Relaxed structures from a DFT study of a free-standing (112) film of 8 cation layers cut from tetragonal (P42/nmc) Hf0.5Zr0.5O2; indexed on a 3.6 × 3.6 × 5.2 Å cell, Hf and Zr in alternate planes, at -3% biaxial strain, bare

They can include metastable forms, forms that only their symmetry keeps from distorting, and reference structures, such as a clean host or a free molecule. Many lattices were held, and may come from another functional. Learned potentials proposed many of the starting structures, and made any amorphous part.

A bulk crystal (Hf0.5Zr0.5O2), relaxed in r2SCAN+rVV10 with the lattice of the film's plane held:
{"group": "C2", "cell": {"a": 5.097, "b": 4.911, "c": 5.209, "beta": 94.04}, "sites": [["Hf", "2b", 0, 0.0162, 0.5], ["O", "4c", 0.2471, 0.2502, 0.7991], ["O", "4c", 0.2475, 0.7477, 0.6976], ["Zr", "2a", 0, 0.488, 0]]}

A film (8 Hf, 32 O and 8 Zr atoms), relaxed in r2SCAN+rVV10:
48
Lattice="4.9106 0 0 0 7.0261 0 0 0 29.2" pbc="T T F"
O 1.93 1.969 6.975
O 3.939 5.309 7.616
O 1.575 5.678 7.767
Zr 2.686 0.397 7.898
Hf 2.691 3.689 7.913
O 4.014 2.11 8.153
O 1.231 3.536 9.224
Zr 0.251 5.506 9.253
O 1.412 0.635 9.556
O 3.838 0.082 9.738
Hf 4.872 2.084 9.938
O 3.743 3.979 9.973
O 1.438 5.455 11.018
Hf 2.399 0.263 11.42
O 1.291 2.367 11.649
O 3.726 1.904 11.664
Zr 2.652 3.992 11.784
O 3.644 5.857 12.194
O 1.181 0.194 13.038
Zr 0.211 2.139 13.417
O 3.743 3.729 13.618
O 1.298 4.243 13.577
Hf 4.834 5.79 13.837
O 3.897 0.663 14.19
O 1.442 2.075 15.013
Hf 2.38 3.974 15.365
O 3.754 5.519 15.627
O 1.287 6.037 15.583
Zr 2.667 0.599 15.786
O 3.637 2.544 16.163
O 1.19 3.908 17.008
Zr 0.197 5.772 17.418
O 1.272 0.831 17.54
O 3.748 0.373 17.553
Hf 4.856 2.475 17.782
O 3.894 4.308 18.183
O 1.288 5.784 19.232
Hf 2.418 0.655 19.266
O 1.384 2.655 19.462
O 3.869 2.103 19.644
Zr 2.707 4.258 19.949
O 3.688 6.228 19.979
O 1.562 0.628 21.051
Zr 0.231 2.339 21.304
Hf 0.24 6.072 21.288
O 4.033 4.088 21.435
O 1.485 4.449 21.587
O 4.386 0.767 22.225

A film (8 Hf, 32 O and 8 Zr atoms), relaxed in r2SCAN+rVV10:
48
Lattice="4.9106 0 0 0 7.0261 0 0 0 29.7" pbc="T T F"
O 3.107 5.282 6.994
Zr 2.54 0.054 7.826
O 1.252 1.736 7.898
O 3.629 2.189 7.862
Hf 2.385 3.761 8.124
O 1.209 5.656 8.441
O 3.818 6.992 9.272
Hf 4.817 1.919 9.473
O 3.627 4.107 9.722
O 1.186 3.524 9.926
Zr 0.197 5.576 10.154
O 1.125 0.475 10.437
O 3.557 1.861 11.151
Zr 2.659 3.736 11.621
O 3.718 5.894 11.837
O 1.288 5.342 11.927
Hf 2.348 0.444 12.054
O 1.464 2.33 12.509
O 3.924 3.695 13.19
Hf 4.801 5.622 13.618
O 3.728 0.71 13.792
O 1.267 0.152 13.875
Zr 0.211 2.266 14.098
O 1.105 4.202 14.505
O 3.56 5.53 15.193
Zr 2.667 0.44 15.603
O 3.723 2.553 15.826
O 1.274 1.999 15.907
Hf 2.345 4.111 16.081
O 1.47 6.038 16.51
O 3.922 0.375 17.19
Hf 4.805 2.261 17.646
O 3.742 4.394 17.772
O 1.264 3.838 17.864
Zr 0.205 5.995 18.079
O 1.104 0.845 18.548
O 3.579 2.232 19.26
Zr 2.655 4.158 19.546
O 3.642 6.208 19.775
O 1.174 5.628 19.978
Hf 2.362 0.788 20.226
O 1.363 2.741 20.426
O 3.665 4.077 21.26
Hf 4.842 5.974 21.576
O 1.177 0.517 21.84
O 3.711 0.973 21.799
Zr 0.088 2.654 21.875
O 0.653 4.453 22.706
